Relaxed structures from a DFT study of a Si dangling bond (backed by three Si, a centre of the Pb family) near the interface of SiO2 on Si0.75Ge0.25(110) strained to Si

They can include metastable forms and reference structures, such as a clean host or a free molecule. Learned potentials proposed many of the starting structures, and made any amorphous part.

A reaction's end (ClGe24H6O73Si128, net moment 1 μB), relaxed in r2SCAN:
232
Lattice="10.8886 0 0 0 11.5491 0 -0.1192 0.8476 31.2664" pbc="T T T"
Si 1.511 4.117 0.545
Si 1.488 0.333 0.617
Si 7.928 2.173 0.643
Si 7.964 6.092 0.636
Si 2.868 6.055 0.675
Si 1.465 7.913 0.653
Si 2.726 9.895 0.703
Si 2.891 2.215 0.774
Si 6.679 4.148 0.84
Si 6.71 8.05 0.841
Si 8.077 9.945 0.804
Si 6.633 0.224 0.852
Si 0.003 0.312 2.504
Si 9.497 2.213 2.456
Si 0.02 4.132 2.453
Si 9.495 6.035 2.464
Ge 0.016 7.96 2.568
Si 9.54 9.933 2.62
Si 4.031 6.059 2.709
Si 3.988 9.914 2.692
Si 5.346 0.256 2.779
Si 4.043 2.19 2.786
Ge 5.4 4.131 2.811
Ge 5.396 8.006 2.793
Si 1.238 0.277 4.539
Si 8.162 2.2 4.463
Si 1.285 4.166 4.486
Si 8.2 6.05 4.492
Si 6.786 0.296 4.611
Ge 2.612 2.205 4.644
Si 2.668 6.054 4.598
Si 1.298 7.95 4.606
Ge 2.643 9.908 4.632
Ge 8.185 9.91 4.6
Si 6.857 4.135 4.657
Si 6.825 7.953 4.668
Si 10.851 0.248 6.506
Ge 9.468 2.174 6.477
Ge -0.019 4.154 6.491
Si 4.081 6.046 6.499
Si 9.497 6.091 6.463
Si 10.862 7.983 6.545
Si 5.458 0.261 6.552
Ge 4.076 2.211 6.586
Si 5.47 4.147 6.552
Si 5.434 7.975 6.566
Si 4.082 9.902 6.556
Si 9.512 9.893 6.578
Ge 8.123 6.062 8.419
Ge 1.347 0.267 8.466
Si 6.791 0.267 8.48
Si 2.704 2.221 8.527
Si 8.126 2.191 8.462
Si 1.337 4.108 8.475
Si 6.774 4.103 8.489
Ge 2.72 6.05 8.468
Si 1.34 7.996 8.47
Si 6.749 8.006 8.52
Si 2.74 9.874 8.495
Si 8.145 9.898 8.495
Si 9.492 2.185 10.386
Si -0.011 4.085 10.403
Si 4.078 6.082 10.426
Ge 9.545 6.06 10.392
Si 0.018 8.016 10.422
Si 9.515 9.897 10.411
Si -0.033 11.817 10.431
Ge 5.408 11.812 10.433
Si 4.014 2.2 10.46
Ge 5.42 4.122 10.457
Si 5.434 7.984 10.477
Si 4.039 9.86 10.462
Si 8.141 2.186 12.316
Si 1.316 4.096 12.348
Ge 2.675 6.059 12.347
Si 2.677 2.184 12.387
Si 6.792 4.089 12.408
Ge 8.146 6.046 12.384
Si 1.308 8.015 12.396
Si 6.755 7.986 12.432
Si 2.707 9.895 12.408
Ge 8.172 9.894 12.391
Si 1.343 11.801 12.353
Si 6.784 11.829 12.384
Si 4.061 2.168 14.291
Ge 9.518 2.206 14.257
Si 0.016 4.136 14.305
Si 5.431 4.066 14.323
Ge 4.108 6.057 14.318
Si 9.541 6.055 14.31
Si -0.018 7.974 14.348
Si 5.415 11.819 14.291
Si 5.432 8.025 14.387
Si 4.038 9.911 14.371
Si 9.491 9.859 14.389
Ge 0.025 11.775 14.35
Si 1.478 4.076 16.159
Ge 8.079 6.05 16.194
Si 6.73 11.807 16.224
Si 2.82 2.153 16.282
Ge 8.175 2.179 16.267
Si 6.737 4.088 16.264
Si 2.743 6.015 16.251
Ge 1.34 7.959 16.34
Si 8.071 9.899 16.275
Si 1.386 11.846 16.325
Si 6.684 8.01 16.391
Si 2.737 9.915 16.368
Si 9.532 5.937 18.038
Si 0.194 4.185 18.063
Si 9.465 9.958 18.145
Si 4.191 2.147 18.196
Si 9.655 2.326 18.158
Si 4.028 5.969 18.201
Si 10.7 7.962 18.212
Si 5.48 11.733 18.225
Si -0.031 11.827 18.217
Si 5.452 4.101 18.251
Si 5.281 7.921 18.375
Si 3.967 9.944 18.415
O 8.641 2.757 19.389
O 8.628 5.511 19.359
O 6.666 11.613 19.355
O 1.027 4.33 19.501
O 6.405 4.121 19.604
O 3.085 5.981 19.551
O 8.745 10.082 19.63
O 0.795 11.623 19.626
O 2.964 10.182 19.711
O 6.111 7.618 19.791
Si 7.987 4.137 19.938
Si 1.891 5.351 20.426
Si 7.56 10.819 20.441
Si 0.224 7.917 20.511
Si 1.664 10.647 20.582
O 0.999 6.566 21.003
O 0.934 9.279 21.04
H 9.765 7.874 21.107
Si 6.168 8.156 21.31
O 6.81 9.636 21.254
O 8.298 4.14 21.5
O 8.107 11.902 21.509
O 2.49 4.55 21.687
Cl 4.829 11.55 21.735
H 4.228 1.141 21.928
O 4.686 8.248 21.981
O 1.823 11.493 21.951
O 7.006 7.178 22.313
O 3.021 2.128 22.576
O 4.938 3.938 22.572
Si 3.334 3.72 22.75
Si 7.727 0.834 23.006
Si 8.727 4.626 22.957
O 9.221 6.174 23.036
O 6.677 2.054 23.051
Si 2.013 0.98 23.17
O 9.943 3.735 23.501
Si 8.122 7.276 23.502
Si 6.095 3.44 23.614
Si 4.48 8.358 23.587
O 0.706 1.744 23.699
O 8.445 8.866 23.666
O 9.066 1.259 23.779
O 7.346 4.446 23.812
O 7.076 11.169 23.812
O 3.226 9.287 23.958
Si 10.191 2.308 24.22
O 4.143 6.882 24.198
O 5.848 8.937 24.244
O 2.933 4.07 24.283
Si 7.261 9.712 24.426
O 2.667 11.779 24.448
H 0.389 9.182 24.761
O 0.795 10.05 24.807
Si 2.392 10.258 24.95
O 5.346 3.297 25.053
O 7.835 6.863 25.064
Si 3.901 3.823 25.573
Si 3.629 6.727 25.733
O 10.105 2.535 25.825
O 2.024 6.99 25.835
O 7.609 9.906 25.993
O 10.306 7.169 26.117
O 4.012 5.263 26.31
Si 8.825 6.495 26.294
O 9.077 4.898 26.35
O 3.266 2.708 26.533
O 2.868 10.028 26.487
H 6.729 12.264 26.485
O 4.395 7.87 26.568
Si 0.825 7.049 26.918
Si 9.456 3.458 26.982
Si 6.788 10.896 26.999
O 5.308 10.314 27.172
Si 4.082 9.296 27.269
O 8.117 2.819 27.638
O 8.161 7.061 27.649
O 1.372 1.326 27.79
O 0.902 5.759 27.862
O 1.025 8.311 27.894
Si 2.65 2.294 27.956
O 10.471 3.607 28.237
O 7.478 10.877 28.463
O 9.864 12.041 28.549
O 2.176 3.639 28.732
O 9.693 9.438 28.709
Si 0.8 4.483 28.827
O 3.863 8.909 28.831
O 3.738 1.494 28.851
O 7.377 4.977 28.932
Si 7.443 3.378 29.002
Si 7.434 6.575 29
Si 0.539 12.138 28.959
O 5.919 2.867 29.081
O 5.929 7.176 29.078
Si 0.368 9.195 29.057
O 1.119 10.631 29.122
Si 8.939 10.82 29.099
Si 4.768 8.015 29.842
Si 4.799 2.077 29.922
O 8.301 2.93 30.314
O 8.323 7.001 30.299
O 0.66 1.345 30.389
O 0.558 4.907 30.369
O 0.486 8.528 30.523
O 3.782 7.004 30.642
O 8.876 10.913 30.706
O 5.525 0.917 30.782
H 3.552 10.76 30.83
O 3.996 3.062 30.923
O 5.511 9.024 30.861
H 5.585 5.042 30.989

A reaction's end (ClGe24H6O73Si128, net moment 1 μB), relaxed in r2SCAN:
232
Lattice="10.8886 0 0 0 11.5491 0 -0.1192 0.8476 31.2664" pbc="T T T"
Si 1.504 4.111 0.528
Si 1.489 0.329 0.609
Si 7.935 2.167 0.625
Si 7.977 6.084 0.628
Si 2.863 6.051 0.662
Si 1.459 7.911 0.658
Si 2.726 9.89 0.695
Si 6.636 0.221 0.845
Si 2.893 2.212 0.755
Si 6.688 4.142 0.828
Si 6.724 8.041 0.846
Si 8.08 9.943 0.803
Si 9.503 2.209 2.443
Si 0.027 4.128 2.446
Si 0.011 0.31 2.5
Si 9.504 6.031 2.46
Ge 0.023 7.957 2.577
Si 9.55 9.931 2.613
Si 4.032 6.054 2.697
Si 3.994 9.91 2.681
Si 5.348 0.256 2.768
Si 4.043 2.189 2.769
Ge 5.404 4.128 2.798
Ge 5.4 8 2.79
Si 1.247 0.275 4.533
Si 8.169 2.199 4.451
Si 1.293 4.165 4.479
Si 8.207 6.047 4.485
Si 6.792 0.295 4.597
Ge 2.619 2.204 4.63
Si 6.862 4.133 4.643
Si 2.677 6.051 4.592
Si 1.309 7.948 4.608
Ge 2.653 9.906 4.624
Ge 8.191 9.909 4.59
Si 6.832 7.95 4.663
Si 10.859 0.247 6.498
Si 5.469 0.261 6.537
Ge 9.476 2.174 6.465
Si 5.481 4.147 6.54
Ge -0.012 4.155 6.482
Si 4.093 6.045 6.491
Si 9.504 6.091 6.456
Si -0.018 7.982 6.542
Si 4.093 9.902 6.547
Ge 4.087 2.211 6.567
Si 5.445 7.974 6.561
Si 9.52 9.892 6.569
Ge 8.135 6.064 8.416
Ge 1.357 0.268 8.457
Si 6.805 0.267 8.462
Si 2.711 2.222 8.502
Si 8.139 2.192 8.454
Si 1.347 4.111 8.465
Si 6.788 4.104 8.476
Ge 2.731 6.052 8.46
Si 1.351 7.997 8.463
Si 6.76 8.007 8.515
Si 2.75 9.875 8.485
Si 8.158 9.899 8.489
Si 4.028 2.203 10.426
Si 9.508 2.189 10.379
Si 0.004 4.09 10.397
Ge 5.432 4.125 10.439
Si 4.091 6.086 10.418
Ge 9.558 6.064 10.391
Si 0.034 8.018 10.417
Si 9.53 9.897 10.407
Si -0.019 11.818 10.426
Ge 5.419 11.813 10.408
Si 5.445 7.988 10.47
Si 4.048 9.862 10.453
Si 2.687 2.187 12.346
Si 8.155 2.191 12.307
Si 1.334 4.106 12.343
Ge 2.697 6.065 12.344
Si 1.359 11.801 12.35
Si 6.804 11.829 12.347
Si 6.807 4.096 12.386
Ge 8.155 6.054 12.382
Si 1.32 8.014 12.394
Si 6.763 7.993 12.428
Si 2.721 9.894 12.403
Ge 8.188 9.895 12.388
Si 4.106 2.171 14.22
Ge 9.537 2.215 14.249
Si 5.445 11.812 14.248
Si 5.456 4.08 14.3
Si 0.02 4.152 14.291
Ge 4.123 6.068 14.323
Si 9.533 6.059 14.323
Si -0.016 7.972 14.342
Ge 0.032 11.778 14.343
Si 5.453 8.033 14.392
Si 4.052 9.916 14.368
Si 9.502 9.855 14.395
Si 2.771 2.165 16.104
Si 1.482 4.099 16.148
Si 6.749 4.072 16.247
Ge 8.094 6.042 16.237
Si 6.788 11.809 16.154
Ge 8.217 2.184 16.268
Si 2.743 6.039 16.251
Ge 1.331 7.976 16.335
Si 8.111 9.899 16.304
Si 1.38 11.852 16.338
Si 6.707 8.013 16.4
Si 2.732 9.92 16.357
Si 0.226 4.193 18.078
Si 9.582 5.962 18.074
Si 5.517 11.69 18.091
Si 9.674 2.345 18.189
Si 5.461 4.121 18.216
Si 4.027 5.967 18.196
Si 10.737 7.99 18.247
Si 9.474 9.973 18.221
Si -0.002 11.84 18.28
Si 5.285 7.917 18.367
Si 4.003 9.945 18.367
H 2.853 2.108 18.734
Si 4.341 2.092 18.659
O 6.678 11.509 19.245
O 8.643 2.802 19.395
O 8.759 5.548 19.447
O 1.054 4.342 19.515
O 6.467 4.29 19.515
O 3.14 5.939 19.581
O 8.746 10.063 19.712
O 3.145 10.297 19.742
O 0.887 11.63 19.651
O 6.093 7.648 19.799
Si 8.012 4.195 19.951
Si 7.505 10.818 20.435
Si 1.932 5.335 20.46
Si 0.334 7.956 20.543
Si 1.815 10.694 20.601
Cl 4.827 1.821 20.67
O 1.071 6.582 21.021
O 1.115 9.298 21.024
H 9.896 7.968 21.183
Si 6.119 8.184 21.322
O 6.67 9.705 21.263
O 8.208 4.143 21.529
O 7.966 11.965 21.478
O 2.488 4.513 21.724
O 4.643 8.218 22.009
O 2.042 11.527 21.959
O 7.006 7.217 22.294
O 4.933 4.073 22.696
O 3.063 2.178 22.85
Si 3.338 3.765 22.854
Si 7.629 0.858 23
Si 8.716 4.608 22.972
O 9.198 6.164 23.029
O 6.556 2.049 23.114
Si 2.066 0.983 23.231
O 9.956 3.704 23.447
Si 8.117 7.289 23.49
O 0.642 1.625 23.644
Si 4.46 8.332 23.619
Si 6.069 3.469 23.693
O 8.428 8.886 23.655
O 8.979 1.269 23.76
O 6.973 11.156 23.751
O 7.382 4.399 23.887
O 3.219 9.275 23.994
Si 10.165 2.269 24.175
O 4.142 6.864 24.248
O 5.839 8.908 24.253
O 2.923 4.211 24.367
Si 7.23 9.724 24.405
O 2.616 11.74 24.531
H 0.371 9.093 24.819
O 0.762 9.969 24.835
Si 2.352 10.213 24.994
O 5.333 3.338 25.14
O 7.845 6.876 25.055
Si 3.884 3.874 25.64
O 10.091 2.521 25.782
Si 3.638 6.733 25.789
O 2.036 7.013 25.878
O 7.589 9.96 25.963
O 10.314 7.168 26.121
O 9.09 4.896 26.333
Si 8.831 6.491 26.283
O 4.017 5.291 26.421
H 6.704 0.757 26.48
O 2.824 9.99 26.533
O 3.227 2.729 26.552
O 4.419 7.888 26.593
Si 9.456 3.444 26.949
Si 0.822 7.038 26.942
Si 6.763 10.934 26.98
O 5.28 10.354 27.15
Si 4.079 9.309 27.288
O 8.113 2.817 27.613
O 8.162 7.051 27.64
O 1.367 1.302 27.798
O 0.901 5.726 27.855
O 1 8.276 27.949
Si 2.635 2.281 27.971
O 10.467 3.579 28.211
O 7.457 10.891 28.442
O 9.85 12.035 28.537
O 9.662 9.433 28.708
O 2.155 3.608 28.775
Si 0.781 4.459 28.827
O 3.736 1.481 28.851
O 7.376 4.969 28.924
O 3.881 8.927 28.852
Si 7.444 3.369 28.981
Si 7.439 6.567 28.993
Si 0.521 12.124 28.962
O 5.922 2.853 29.065
O 5.938 7.175 29.082
Si 0.33 9.184 29.082
O 1.09 10.615 29.139
Si 8.915 10.822 29.084
Si 4.78 8.014 29.848
Si 4.804 2.067 29.913
O 8.303 2.92 30.295
O 8.333 6.989 30.292
O 0.637 1.334 30.393
O 0.527 4.897 30.366
O 3.788 7.002 30.639
O 0.433 8.536 30.558
O 8.855 10.92 30.692
O 5.531 0.909 30.774
H 3.552 10.752 30.822
O 4.009 3.056 30.917
O 5.522 9.018 30.872
H 5.593 5.042 30.978

A reaction's end (ClGe24H6O73Si128, net moment 1 μB), relaxed in r2SCAN:
232
Lattice="10.8886 0 0 0 11.5491 0 -0.1192 0.8476 31.2664" pbc="T T T"
Si 1.513 4.096 0.533
Si 1.5 0.323 0.594
Si 7.937 2.167 0.615
Si 2.869 6.043 0.644
Si 7.973 6.071 0.608
Si 1.469 7.902 0.642
Si 2.732 9.883 0.685
Si 2.908 2.203 0.761
Si 6.68 4.136 0.819
Si 6.729 8.035 0.828
Si 8.098 9.929 0.792
Si 6.659 0.21 0.854
Si 9.502 2.203 2.431
Si 0.026 4.12 2.437
Si 9.499 6.021 2.442
Si 0.011 0.304 2.481
Ge 0.02 7.946 2.556
Si 9.554 9.921 2.606
Si 4.03 6.045 2.682
Si 3.994 9.901 2.672
Si 5.353 0.243 2.767
Si 4.046 2.174 2.775
Ge 5.398 4.118 2.789
Ge 5.4 7.99 2.771
Si 8.159 2.189 4.438
Si 1.237 0.266 4.519
Si 1.286 4.156 4.464
Si 8.197 6.039 4.468
Si 6.786 0.284 4.598
Ge 2.61 2.193 4.626
Si 6.854 4.124 4.634
Si 2.668 6.043 4.574
Si 1.299 7.937 4.591
Si 6.823 7.941 4.649
Ge 2.642 9.896 4.609
Ge 8.184 9.898 4.578
Si 9.488 6.081 6.44
Si 5.45 0.249 6.533
Si 10.842 0.237 6.483
Ge 9.46 2.163 6.452
Si 5.463 4.137 6.527
Ge 10.859 4.144 6.455
Si 4.077 6.036 6.475
Si 5.427 7.965 6.544
Si 10.855 7.971 6.526
Si 4.073 9.891 6.535
Ge 4.071 2.2 6.565
Si 9.505 9.881 6.557
Ge 1.332 0.258 8.444
Si 8.11 2.179 8.436
Si 1.324 4.098 8.43
Ge 2.707 6.04 8.44
Ge 8.108 6.053 8.396
Si 6.778 0.254 8.461
Si 2.689 2.211 8.496
Si 6.761 4.093 8.466
Si 1.326 7.985 8.452
Si 6.735 7.997 8.499
Si 2.725 9.864 8.47
Si 8.133 9.887 8.472
Si -0.033 4.073 10.342
Si 3.997 2.187 10.427
Si 9.469 2.174 10.361
Ge 5.4 4.113 10.43
Ge 9.524 6.05 10.371
Si 4.059 6.074 10.399
Si -0.002 8.005 10.403
Si 4.017 9.851 10.439
Si 9.498 9.887 10.389
Ge 5.39 11.801 10.411
Si 10.836 11.809 10.408
Si 5.412 7.975 10.452
Si 2.654 2.173 12.346
Si 8.115 2.176 12.294
Si 1.291 4.085 12.271
Ge 2.648 6.049 12.313
Si 1.314 11.791 12.336
Si 6.767 4.082 12.382
Ge 8.119 6.041 12.363
Si 1.281 8.004 12.38
Si 6.726 7.978 12.41
Si 2.675 9.884 12.379
Ge 8.147 9.881 12.363
Si 6.761 11.815 12.364
Si 4.052 2.156 14.237
Ge 9.485 2.201 14.238
Si -0.019 4.135 14.206
Si 5.405 4.074 14.295
Ge 4.07 6.057 14.291
Si 9.508 6.055 14.292
Si -0.048 7.966 14.335
Si 3.994 9.896 14.345
Ge -0.021 11.761 14.33
Si 5.385 11.789 14.27
Si 5.397 8.019 14.364
Si 9.449 9.838 14.369
Si 1.455 4.08 16.019
Si 2.759 2.143 16.175
Ge 8.102 2.159 16.227
Si 6.731 4.118 16.225
Si 2.705 6.017 16.227
Ge 8.072 6.08 16.205
Si 6.701 11.772 16.207
Si 2.688 9.899 16.343
Si 8.038 9.861 16.268
Si 1.333 11.825 16.31
Ge 1.281 7.953 16.352
Si 6.603 7.989 16.397
Si 0.035 4.131 17.77
Si 4.18 2.183 18.057
Si 9.577 2.301 18.093
Si 9.523 5.943 18.068
Si 5.456 4.129 18.198
Si 3.904 5.907 18.233
Si 9.402 9.942 18.171
Si 5.422 11.737 18.181
Si 10.807 11.827 18.216
Si 10.703 7.963 18.299
Si 5.176 7.887 18.406
Si 3.924 9.949 18.383
O 8.643 2.747 19.378
O 8.604 5.491 19.36
O 2.818 5.71 19.452
O 6.411 11.694 19.499
O 6.389 4.094 19.564
O 8.524 10.096 19.566
O 0.758 11.716 19.628
Cl 2.953 2.292 19.748
O 2.98 10.269 19.711
O 6.061 7.633 19.797
Si 7.968 4.115 19.936
H 0.79 3.589 20.473
O 0.611 4.533 20.524
Si 7.402 10.844 20.452
Si 0.317 8.056 20.605
Si 1.698 10.794 20.572
Si 1.914 5.49 20.77
O 0.872 9.503 21.069
O 1.315 6.919 21.204
H 9.865 7.897 21.201
Si 6.125 8.152 21.325
O 6.633 9.69 21.29
O 8.231 4.108 21.51
O 8.034 11.901 21.497
O 2.792 4.852 21.945
O 2.047 11.631 21.9
O 4.655 8.143 22.021
O 7.05 7.191 22.268
O 3.134 2.265 22.69
O 5.114 4.02 22.747
Si 3.513 3.82 22.918
Si 8.812 4.566 22.929
Si 7.747 0.803 23.023
O 9.255 6.132 22.986
O 6.659 1.98 23.141
Si 2.182 1.057 23.182
O 10.071 3.679 23.385
Si 8.168 7.245 23.46
Si 4.492 8.29 23.629
O 8.484 8.838 23.646
O 9.128 1.23 23.715
O 0.794 1.682 23.719
Si 6.223 3.402 23.754
O 7.098 11.119 23.802
O 7.544 4.316 23.923
O 3.258 9.251 23.988
Si 10.266 2.271 24.17
O 5.88 8.883 24.23
O 4.183 6.828 24.274
Si 7.29 9.662 24.416
O 2.822 11.78 24.423
O 3.088 4.117 24.455
H 0.409 9.291 24.776
O 0.851 10.142 24.761
Si 2.451 10.285 24.939
O 7.884 6.829 25.023
O 5.501 3.302 25.213
Si 4.054 3.834 25.727
O 10.111 2.527 25.768
Si 3.689 6.696 25.818
O 2.078 6.911 25.904
O 7.628 9.861 25.985
O 10.341 7.157 26.116
O 9.128 4.888 26.348
Si 8.859 6.478 26.274
H 6.812 12.246 26.441
O 4.15 5.28 26.466
O 2.876 10.045 26.491
O 3.391 2.696 26.639
O 4.426 7.902 26.586
Si 9.474 3.43 26.949
Si 0.846 7.016 26.943
Si 6.821 10.884 26.972
O 5.319 10.355 27.139
Si 4.1 9.331 27.271
O 8.124 2.806 27.603
O 8.163 7.04 27.616
O 1.394 1.315 27.776
O 0.868 5.741 27.909
O 1.05 8.294 27.897
Si 2.672 2.272 28.004
O 10.488 3.547 28.211
O 7.492 10.858 28.444
O 9.876 12.024 28.524
O 9.705 9.423 28.689
O 2.175 3.618 28.763
Si 0.783 4.441 28.839
O 3.888 8.949 28.833
O 3.712 1.443 28.929
O 7.342 4.957 28.887
Si 0.549 12.126 28.939
O 5.919 2.816 29.048
Si 7.435 3.358 28.963
Si 7.43 6.555 28.966
Si 0.379 9.183 29.048
O 5.936 7.182 29.055
O 1.128 10.619 29.11
Si 8.952 10.805 29.08
Si 4.78 8.022 29.827
Si 4.817 2.049 29.938
O 8.295 2.926 30.282
O 8.325 6.963 30.269
O 0.662 1.334 30.37
O 0.521 4.851 30.382
O 0.481 8.522 30.517
O 3.783 7.009 30.613
O 8.889 10.901 30.688
O 5.551 0.891 30.788
H 3.561 10.74 30.816
O 4.041 3.058 30.937
O 5.527 9.018 30.855
H 5.593 5.039 30.964

A reaction's end (ClGe24H6O73Si128, net moment 1 μB), relaxed in r2SCAN under constraints:
232
Lattice="10.8886 0 0 0 11.5491 0 -0.1192 0.8476 31.2664" pbc="T T T"
Si 1.511 4.101 0.543
Si 1.495 0.325 0.611
Si 7.938 2.163 0.631
Si 7.978 6.082 0.631
Si 2.866 6.041 0.675
Si 1.467 7.904 0.651
Si 2.731 9.886 0.696
Si 6.637 0.218 0.848
Si 2.901 2.207 0.764
Si 6.692 4.139 0.832
Si 6.722 8.039 0.842
Si 8.081 9.94 0.801
Si 9.503 2.205 2.45
Si 0.012 0.306 2.5
Si 0.025 4.124 2.452
Si 9.505 6.029 2.461
Ge 0.025 7.954 2.57
Si 9.549 9.927 2.613
Si 4.034 6.052 2.707
Si 3.995 9.908 2.685
Si 5.352 0.251 2.775
Si 4.051 2.185 2.775
Ge 5.408 4.126 2.803
Ge 5.402 7.998 2.789
Si 1.246 0.273 4.535
Si 8.168 2.196 4.458
Si 1.293 4.162 4.482
Si 8.207 6.047 4.487
Si 6.793 0.292 4.607
Ge 2.62 2.202 4.63
Si 2.676 6.049 4.598
Si 1.309 7.947 4.606
Ge 2.652 9.905 4.628
Ge 8.192 9.906 4.592
Si 6.863 4.132 4.651
Si 6.831 7.949 4.665
Si 10.859 0.247 6.502
Si 5.466 0.26 6.549
Ge 9.476 2.172 6.472
Si 5.479 4.146 6.548
Ge -0.013 4.154 6.485
Si 4.089 6.044 6.499
Si 9.505 6.091 6.456
Si -0.017 7.982 6.543
Ge 4.085 2.21 6.568
Si 5.44 7.974 6.564
Si 4.089 9.902 6.554
Si 9.521 9.892 6.568
Ge 8.132 6.066 8.412
Ge 1.352 0.271 8.466
Si 6.803 0.268 8.476
Si 2.711 2.224 8.502
Si 8.137 2.192 8.46
Si 1.343 4.109 8.469
Si 6.787 4.104 8.484
Ge 2.726 6.052 8.468
Si 1.348 7.998 8.469
Si 6.757 8.009 8.516
Si 2.747 9.879 8.493
Si 8.155 9.899 8.484
Si 4.026 2.205 10.423
Si 9.496 2.189 10.391
Si -0.006 4.088 10.397
Si 4.091 6.084 10.422
Ge 9.552 6.066 10.386
Si 0.028 8.021 10.423
Si 9.522 9.902 10.4
Si -0.027 11.821 10.437
Ge 5.422 11.821 10.431
Ge 5.433 4.126 10.451
Si 5.438 7.99 10.471
Si 4.051 9.871 10.459
Si 2.692 2.188 12.337
Si 8.142 2.195 12.324
Si 1.331 4.1 12.332
Ge 2.69 6.061 12.342
Si 6.79 4.099 12.415
Ge 8.146 6.058 12.373
Si 1.338 8.024 12.387
Si 6.754 7.995 12.428
Si 2.726 9.908 12.408
Ge 8.172 9.902 12.372
Si 1.354 11.809 12.359
Si 6.783 11.837 12.396
Si 4.057 2.177 14.244
Ge 9.531 2.22 14.26
Si 5.436 4.075 14.34
Si 0.019 4.158 14.28
Ge 4.106 6.066 14.33
Si 9.563 6.083 14.281
Si 0.01 7.987 14.329
Si 9.516 9.856 14.345
Si 5.424 11.832 14.317
Si 5.431 8.03 14.389
Si 4.045 9.923 14.383
Ge 0.031 11.784 14.363
Si 1.463 4.115 16.143
Si 2.758 2.169 16.171
Ge 8.129 6.07 16.172
Si 8.092 9.873 16.207
Si 6.788 11.796 16.231
Ge 8.207 2.185 16.28
Si 6.779 4.117 16.264
Si 2.733 6.05 16.27
Ge 1.31 7.986 16.365
Si 6.692 8.004 16.383
Si 2.724 9.929 16.376
Si 1.354 11.845 16.376
Si 4.467 2.214 17.71
Si 0.168 4.203 18.041
Si 9.529 5.973 18.067
Si 9.368 9.961 18.139
Si 9.67 2.315 18.195
Si 5.496 4.19 18.223
Si 4.016 6.014 18.224
Si 5.498 11.757 18.179
Si 10.679 8.006 18.275
Si -0.062 11.771 18.297
Si 5.282 7.963 18.378
Si 3.982 9.992 18.397
O 8.629 2.767 19.395
O 8.596 5.521 19.355
O 1.064 4.298 19.503
O 8.473 10.101 19.526
O 6.414 11.764 19.547
O 6.384 4.125 19.616
O 3.082 5.989 19.592
H 1.817 3.047 19.66
O 0.654 11.353 19.72
Cl 2.652 1.984 19.84
O 6.091 7.677 19.809
O 3.085 10.312 19.756
Si 7.967 4.144 19.944
Si 1.903 5.353 20.476
Si 7.406 10.871 20.46
Si 0.278 7.935 20.566
Si 1.746 10.597 20.646
O 0.924 6.5 21.016
O 1.19 9.153 21.123
H 9.837 8.02 21.201
Si 6.098 8.202 21.335
O 6.626 9.732 21.307
O 8.288 4.148 21.501
O 8.082 11.896 21.512
O 2.463 4.502 21.715
O 4.616 8.222 22.009
O 1.953 11.458 21.994
O 6.983 7.231 22.305
O 4.933 4.005 22.587
O 3.116 2.103 22.753
Si 3.345 3.701 22.795
Si 7.686 0.852 22.999
O 6.597 2.038 22.986
Si 8.728 4.622 22.96
O 9.187 6.184 23.024
Si 2.069 0.964 23.216
O 9.968 3.74 23.473
Si 8.098 7.297 23.498
O 0.684 1.687 23.641
Si 6.076 3.434 23.601
Si 4.439 8.34 23.618
O 8.408 8.892 23.668
O 9.009 1.301 23.78
O 7.363 4.395 23.825
O 6.998 11.187 23.782
O 3.189 9.268 23.998
Si 10.197 2.302 24.188
O 4.138 6.863 24.233
O 5.812 8.942 24.248
O 2.936 4.131 24.311
Si 7.215 9.737 24.416
O 2.62 11.744 24.53
H 0.342 9.131 24.875
O 0.752 9.998 24.862
O 5.34 3.284 25.047
Si 2.346 10.22 25.005
O 7.831 6.867 25.059
Si 3.906 3.825 25.586
O 10.124 2.536 25.796
Si 3.637 6.706 25.772
O 2.033 6.97 25.871
O 7.574 9.951 25.977
O 10.31 7.161 26.11
O 9.082 4.891 26.335
Si 8.826 6.487 26.285
O 4.037 5.249 26.355
H 6.661 0.738 26.499
O 3.263 2.698 26.529
O 2.836 9.984 26.535
O 4.406 7.857 26.593
Si 0.818 7.032 26.934
Si 9.463 3.445 26.959
Si 6.752 10.918 27.004
O 5.284 10.31 27.196
Si 4.072 9.276 27.299
O 8.122 2.808 27.616
O 8.164 7.051 27.642
O 1.377 1.307 27.788
O 0.881 5.743 27.876
O 1.003 8.293 27.912
Si 2.651 2.281 27.953
O 10.47 3.583 28.223
O 7.469 10.897 28.453
O 9.864 12.039 28.54
O 2.172 3.623 28.731
O 9.674 9.437 28.708
O 3.744 1.484 28.846
Si 0.791 4.459 28.829
O 7.391 4.962 28.92
O 3.857 8.883 28.857
Si 7.453 3.363 28.985
Si 7.443 6.561 28.995
Si 0.537 12.128 28.957
O 5.928 2.853 29.067
O 5.937 7.159 29.082
Si 0.346 9.187 29.067
O 1.106 10.618 29.128
Si 8.929 10.826 29.09
Si 4.807 2.07 29.914
Si 4.777 7.99 29.855
O 8.308 2.914 30.301
O 8.335 6.987 30.293
O 0.66 1.338 30.386
O 0.547 4.877 30.373
O 0.462 8.525 30.535
O 3.798 6.975 30.656
O 8.87 10.92 30.698
O 5.529 0.913 30.779
H 3.558 10.75 30.824
O 4.005 3.06 30.91
O 5.52 9.008 30.865
H 5.6 5.033 30.98
